Relaxed point defects in MgTlI3 (Pnma)

Each is one defect in a periodic cell, named by the atoms that it adds and removes. Nearby atoms may have rearranged, and its site needn't be the most stable one. Unless it was free, the lattice is the bulk crystal's, which may come from another functional.

Tl in place of one I atom (I35Mg12Tl13, charge -2), relaxed in r2SCAN:
60
Lattice="10.2927 0 0 0 12.9925 0 0 0 16.3525" pbc="T T T"
I 6.918 5.43 0.135
I 6.919 9.719 0.12
I 6.918 1.074 0.152
Mg 1.661 1.074 0.824
Mg 1.715 5.393 0.909
Mg 1.711 9.758 0.91
I 10.09 3.26 1.687
I 10.1 7.572 1.708
I 10.08 11.892 1.671
Tl 5.587 7.598 2.879
Tl 5.611 3.193 2.971
Tl 5.631 11.924 2.985
I 2.861 1.071 3.371
I 2.946 5.424 3.423
I 2.912 9.723 3.438
I 7.779 5.43 4.635
I 7.98 1.085 4.704
I 7.881 9.703 4.657
Tl 0.259 7.448 5.336
Tl 0.657 12.009 5.479
Tl 0.594 3.292 5.571
I 4.81 3.189 6.446
I 4.854 11.911 6.444
I 4.797 7.586 6.496
Mg 6.669 5.403 7.248
Mg 6.731 9.741 7.244
Mg 6.762 1.071 7.272
Tl 1.764 1.138 7.544
I 1.644 9.646 8.135
I 8.44 3.286 8.224
I 1.643 5.558 8.182
I 8.48 11.886 8.217
I 8.394 7.558 8.254
Mg 3.153 3.17 9.146
Mg 3.413 7.612 9.126
Mg 3.166 12.027 9.066
I 5.335 1.078 9.831
I 5.26 5.379 9.825
I 5.286 9.775 9.819
Tl 0.552 1.11 10.313
Tl 9.887 5.26 11.123
Tl 9.905 9.911 11.106
I 2.255 7.589 11.735
I 2.478 11.825 11.892
I 2.465 3.341 11.958
I 7.563 7.578 12.837
I 7.411 3.259 12.942
I 7.417 11.895 12.932
Tl 4.791 1.074 13.494
Tl 4.806 5.461 13.512
Tl 4.801 9.699 13.49
I 0.199 1.079 14.644
I 0.214 5.415 14.698
I 0.218 9.728 14.691
Mg 8.621 3.229 15.499
Mg 8.623 7.573 15.479
Mg 8.624 11.92 15.484
I 3.404 3.256 16.214
I 3.381 7.577 16.214
I 3.404 11.887 16.205

Tl in place of one I atom (I35Mg12Tl13, charge -4), relaxed in r2SCAN:
60
Lattice="10.2927 0 0 0 12.9925 0 0 0 16.3525" pbc="T T T"
I 6.945 1.065 0.158
I 6.932 5.409 0.222
I 6.929 9.784 0.167
Mg 1.699 5.403 0.808
Mg 1.619 1.082 0.852
Mg 1.675 9.767 0.875
I 10.09 3.297 1.691
I 10.117 7.556 1.707
I 10.065 11.897 1.656
Tl 5.567 7.714 2.776
Tl 5.593 3.093 2.926
Tl 5.595 11.92 2.976
I 3.057 5.413 3.271
I 2.761 1.094 3.418
I 2.877 9.758 3.391
I 7.542 5.444 4.423
I 7.763 9.751 4.485
I 7.926 1.066 4.587
Tl 0.447 6.281 5.295
Tl 0.682 12.137 5.789
Tl 0.829 3.074 6.068
I 4.683 3.219 6.385
I 4.686 7.668 6.439
I 4.78 11.92 6.398
Mg 6.522 5.499 7.069
Mg 6.738 9.815 7.089
Mg 6.719 1.035 7.15
I 8.296 3.402 7.891
I 8.391 7.583 7.931
Tl 1.708 1.037 8.082
I 8.443 11.891 8.109
I 1.702 9.698 8.344
I 1.739 5.661 8.398
Mg 3.349 3.11 9.244
Mg 3.546 7.708 9.23
Mg 3.283 12.014 9.21
I 5.548 1.098 9.821
I 5.412 5.431 9.774
I 5.452 9.808 9.809
Tl 0.075 2.338 10.276
Tl 9.839 5.397 11.007
Tl 9.735 8.793 10.979
I 2.651 7.611 11.914
I 2.498 11.955 11.885
I 2.797 3.288 12.05
I 7.511 11.867 12.889
I 7.37 3.285 12.99
I 7.283 7.588 13.05
Tl 4.836 0.982 13.482
Tl 4.717 9.884 13.484
Tl 4.773 5.402 13.658
I 0.216 1.119 14.639
I 0.195 5.434 14.629
I 0.204 9.7 14.654
Mg 8.651 11.923 15.43
Mg 8.63 3.24 15.487
Mg 8.611 7.584 15.539
I 3.387 3.211 16.203
I 3.373 7.615 16.161
I 3.368 11.931 16.226

Tl in place of one I atom (I35Mg12Tl13, charge +1, atomic moments summing to 0.3 μB), relaxed in r2SCAN:
60
Lattice="10.2927 0 0 0 12.9925 0 0 0 16.3525" pbc="T T T"
I 6.913 1.106 0.015
I 6.912 5.413 0.134
I 6.898 9.736 0.051
I 3.372 12.025 0.074
Mg 1.482 1.129 0.469
Mg 1.709 5.429 0.923
Mg 1.658 9.762 0.914
I 10.118 3.169 1.691
I 10.08 7.591 1.705
I 10.064 12.004 1.686
Tl 6.297 12.002 2.763
Tl 5.797 3.214 2.915
Tl 5.545 7.597 2.88
I 2.866 5.332 3.493
I 2.833 9.865 3.521
Tl 3.312 0.292 3.809
I 7.974 5.407 4.689
I 7.995 9.68 4.732
I 8.076 1.126 4.789
Tl 0.454 7.591 5.314
Tl 0.41 11.876 5.374
Tl 0.363 3.336 5.458
I 4.877 3.199 6.447
I 4.886 7.577 6.482
I 4.902 11.931 6.488
Mg 6.798 1.097 7.339
Mg 6.774 5.436 7.274
Mg 6.832 9.674 7.314
I 1.709 1.086 8.048
I 1.724 5.417 8.067
I 1.725 9.745 8.065
I 8.491 3.281 8.294
I 8.528 7.551 8.291
I 8.476 11.892 8.292
Mg 3.428 3.258 9.064
Mg 3.436 7.582 9.071
Mg 3.421 11.904 9.078
I 5.328 5.411 9.832
I 5.33 9.739 9.84
I 5.308 1.09 9.858
Tl 9.86 1.09 10.914
Tl 9.863 9.734 11.047
Tl 9.877 5.423 11.069
I 2.275 3.25 11.639
I 2.256 11.917 11.637
I 2.286 7.581 11.654
I 7.396 3.287 12.837
I 7.411 11.901 12.803
I 7.449 7.572 12.883
Tl 4.739 1.087 13.417
Tl 4.753 9.725 13.43
Tl 4.721 5.427 13.46
I 0.122 1.09 14.448
I 0.236 5.412 14.702
I 0.239 9.777 14.685
Mg 8.585 3.301 15.409
Mg 8.577 11.882 15.374
Mg 8.63 7.578 15.464
I 3.388 3.198 16.323
I 3.391 7.615 16.292

Tl in place of one I atom (I35Mg12Tl13, charge -1, atomic moments summing to 0.4 μB), relaxed in r2SCAN:
60
Lattice="10.2927 0 0 0 12.9925 0 0 0 16.3525" pbc="T T T"
I 6.911 1.071 0.147
I 6.91 5.429 0.14
I 6.916 9.721 0.123
Mg 1.66 1.075 0.805
Mg 1.71 5.398 0.914
Mg 1.702 9.748 0.913
I 10.085 3.255 1.674
I 10.093 7.57 1.714
I 10.075 11.897 1.657
Tl 5.577 3.212 2.905
Tl 5.552 7.601 2.88
Tl 5.571 11.916 2.921
I 2.861 1.072 3.36
I 2.916 5.417 3.454
I 2.871 9.73 3.473
I 7.944 1.088 4.681
I 7.778 5.427 4.669
I 7.866 9.723 4.696
Tl 0.246 7.503 5.307
Tl 0.548 11.997 5.304
Tl 0.47 3.266 5.397
I 4.8 3.171 6.51
I 4.809 7.588 6.526
I 4.836 11.951 6.501
Mg 6.793 1.077 7.271
Mg 6.705 5.424 7.284
Mg 6.75 9.74 7.286
Tl 1.702 1.115 7.494
I 1.683 9.732 8.14
I 8.491 3.259 8.225
I 1.695 5.43 8.16
I 8.53 11.927 8.229
I 8.454 7.568 8.271
Mg 3.392 7.599 9.101
Mg 3.345 12.015 9.129
Mg 3.366 3.168 9.175
I 5.325 9.772 9.847
I 5.386 1.085 9.888
I 5.319 5.397 9.855
Tl 0.428 1.078 10.47
Tl 9.863 5.341 11.121
Tl 9.878 9.839 11.11
I 2.259 7.583 11.695
I 2.433 11.851 11.832
I 2.421 3.309 11.855
I 7.417 3.257 12.933
I 7.525 7.577 12.859
I 7.422 11.897 12.921
Tl 4.816 1.078 13.549
Tl 4.821 5.44 13.539
Tl 4.818 9.716 13.525
I 0.2 1.078 14.631
I 0.218 5.418 14.691
I 0.219 9.725 14.689
Mg 8.619 3.234 15.488
Mg 8.625 7.57 15.486
Mg 8.62 11.915 15.47
I 3.404 3.259 16.212
I 3.378 7.577 16.233
I 3.403 11.876 16.212

Tl in place of one I atom (I35Mg12Tl13, charge -3, atomic moments summing to 0.3 μB), relaxed in r2SCAN:
60
Lattice="10.2927 0 0 0 12.9925 0 0 0 16.3525" pbc="T T T"
I 6.93 1.071 0.131
I 6.916 9.788 0.149
I 6.924 5.425 0.212
Mg 1.622 1.092 0.84
Mg 1.696 5.41 0.816
Mg 1.673 9.778 0.89
I 10.09 3.298 1.693
I 10.111 7.566 1.708
I 10.061 11.911 1.659
Tl 5.543 7.702 2.812
Tl 5.55 3.105 2.895
Tl 5.597 11.893 2.972
I 3.02 5.413 3.296
I 2.777 1.08 3.406
I 2.849 9.763 3.427
I 7.513 5.406 4.497
I 7.939 1.111 4.649
I 7.805 9.722 4.553
Tl 0.366 6.418 5.298
Tl 0.623 12.068 5.614
Tl 0.702 3.138 5.947
I 4.674 3.174 6.446
I 4.864 11.893 6.413
I 4.72 7.629 6.478
Mg 6.535 5.47 7.137
Mg 6.793 9.81 7.14
Mg 6.741 1.035 7.199
Tl 1.784 1.005 7.835
I 8.326 3.369 8.008
I 8.408 7.566 8.035
I 1.694 9.636 8.243
I 8.522 11.93 8.179
I 1.725 5.571 8.407
Mg 3.314 3.123 9.248
Mg 3.535 7.664 9.208
Mg 3.274 11.946 9.15
I 5.459 1.077 9.837
I 5.385 5.43 9.814
I 5.415 9.809 9.818
Tl 0.216 2.071 10.361
Tl 9.855 9.167 11.014
Tl 9.844 5.356 11.06
I 2.383 11.945 11.8
I 2.568 7.621 11.868
I 2.766 3.34 12.059
I 7.557 11.884 12.845
I 7.385 3.288 12.965
I 7.362 7.616 12.992
Tl 4.846 0.973 13.44
Tl 4.728 9.898 13.451
Tl 4.828 5.451 13.644
I 0.213 1.126 14.636
I 0.174 5.444 14.646
I 0.2 9.713 14.669
Mg 8.657 11.931 15.425
Mg 8.631 3.246 15.494
Mg 8.608 7.6 15.538
I 3.393 3.232 16.195
I 3.372 7.626 16.171
I 3.37 11.928 16.209
